Relaxed surfaces of Ca2SnO4 (Pbam)

Miller indices refer to the conventional cell with roughly a = 5.8 Å, b = 9.7 Å, c = 3.3 Å. A slab's termination, or an adsorbate's site, needn't be the most stable one. Unless it was free, the lattice is the bulk crystal's, which may come from another functional.

A (110) slab (12 Ca, 24 O and 6 Sn atoms), relaxed in r2SCAN+rVV10:
42
Lattice="3.2589 0 0 0 11.2372 0 0 0 28.7159" pbc="T T F"
O 1.629 1.456 7.822
Ca 0 8.164 7.767
O 0 5.762 8.07
Ca 0 2.847 8.255
O 0 10.193 8.641
O 1.629 7.844 9.154
Sn 1.629 0.158 9.319
Sn 1.629 5.796 9.445
O 1.629 3.816 9.707
O 0 1.26 10.27
Ca 0 8.646 10.731
O 0 6.109 10.799
O 1.629 10.251 11.046
Ca 0 3.365 11.344
Ca 0 0.003 12.397
O 1.629 4.35 12.728
O 0 8.487 13.01
Ca 0 5.991 13.162
O 0 2.081 13.48
O 1.629 10.776 14.055
Sn 1.629 3.153 14.358
Sn 1.629 8.772 14.358
O 1.629 6.768 14.661
O 0 4.226 15.236
Ca 0 0.315 15.554
O 0 9.057 15.706
O 1.629 1.957 15.988
Ca 0 6.304 16.319
Ca 0 2.942 17.372
O 1.629 7.293 17.67
O 0 0.198 17.917
Ca 0 8.898 17.985
O 0 5.047 18.446
O 1.629 2.491 19.009
Sn 1.629 0.511 19.271
Sn 1.629 6.149 19.397
O 1.629 9.7 19.562
O 0 7.351 20.075
Ca 0 3.46 20.461
O 0 0.545 20.646
O 1.629 4.851 20.894
Ca 0 9.38 20.949

A (110) slab (20 Ca, 40 O and 10 Sn atoms), relaxed in r2SCAN+rVV10 with the first 26 atoms held:
70
Lattice="3.2589 0 0 0 11.2372 0 0 0 38.5765" pbc="T T F"
O 1.629 6.768 14.641
O 0 4.224 15.239
Ca 0 0.3 15.58
O 0 9.032 15.72
O 1.629 1.944 15.981
Ca 0 6.332 16.276
Ca 0 2.899 17.371
O 1.629 7.287 17.665
O 0 0.199 17.926
Ca 0 8.93 18.067
O 0 5.007 18.407
O 1.629 2.463 19.005
Sn 1.629 0.459 19.288
Sn 1.629 6.077 19.288
O 1.629 9.692 19.571
O 0 7.148 20.17
Ca 0 3.224 20.51
O 0 0.719 20.651
O 1.629 4.868 20.911
Ca 0 9.256 21.206
Ca 0 5.823 22.301
O 1.629 10.211 22.596
O 0 3.123 22.856
Ca 0 0.617 22.997
O 0 7.931 23.337
O 1.629 5.387 23.935
O 1.629 1.462 7.826
Ca 0 8.175 7.767
O 0 5.771 8.065
Ca 0 2.853 8.254
O 0 10.202 8.646
O 1.629 7.852 9.154
Sn 1.629 0.166 9.325
Sn 1.629 5.804 9.439
O 1.629 3.824 9.704
O 0 1.266 10.274
Ca 0 8.656 10.733
O 0 6.118 10.794
O 1.629 10.26 11.052
Ca 0 3.366 11.342
Ca 0 0.006 12.409
O 1.629 4.352 12.726
O 0 8.499 13.013
Ca 0 5.993 13.142
O 0 2.086 13.476
O 1.629 10.779 14.07
Sn 1.629 3.153 14.358
Sn 1.629 8.777 14.364
Sn 1.629 3.378 24.213
Sn 1.629 9.002 24.219
O 1.629 1.376 24.506
O 0 10.068 25.101
Ca 0 6.161 25.434
O 0 3.656 25.564
O 1.629 7.803 25.851
Ca 0 0.911 26.168
Ca 0 8.789 27.234
O 1.629 1.895 27.524
Ca 0 3.498 27.844
O 0 6.037 27.783
O 0 10.889 28.303
O 1.629 8.331 28.872
Sn 1.629 6.351 29.137
Sn 1.629 0.752 29.252
O 1.629 4.302 29.423
O 0 1.953 29.93
Ca 0 9.302 30.322
O 0 6.383 30.511
Ca 0 3.98 30.81
O 1.629 10.693 30.75
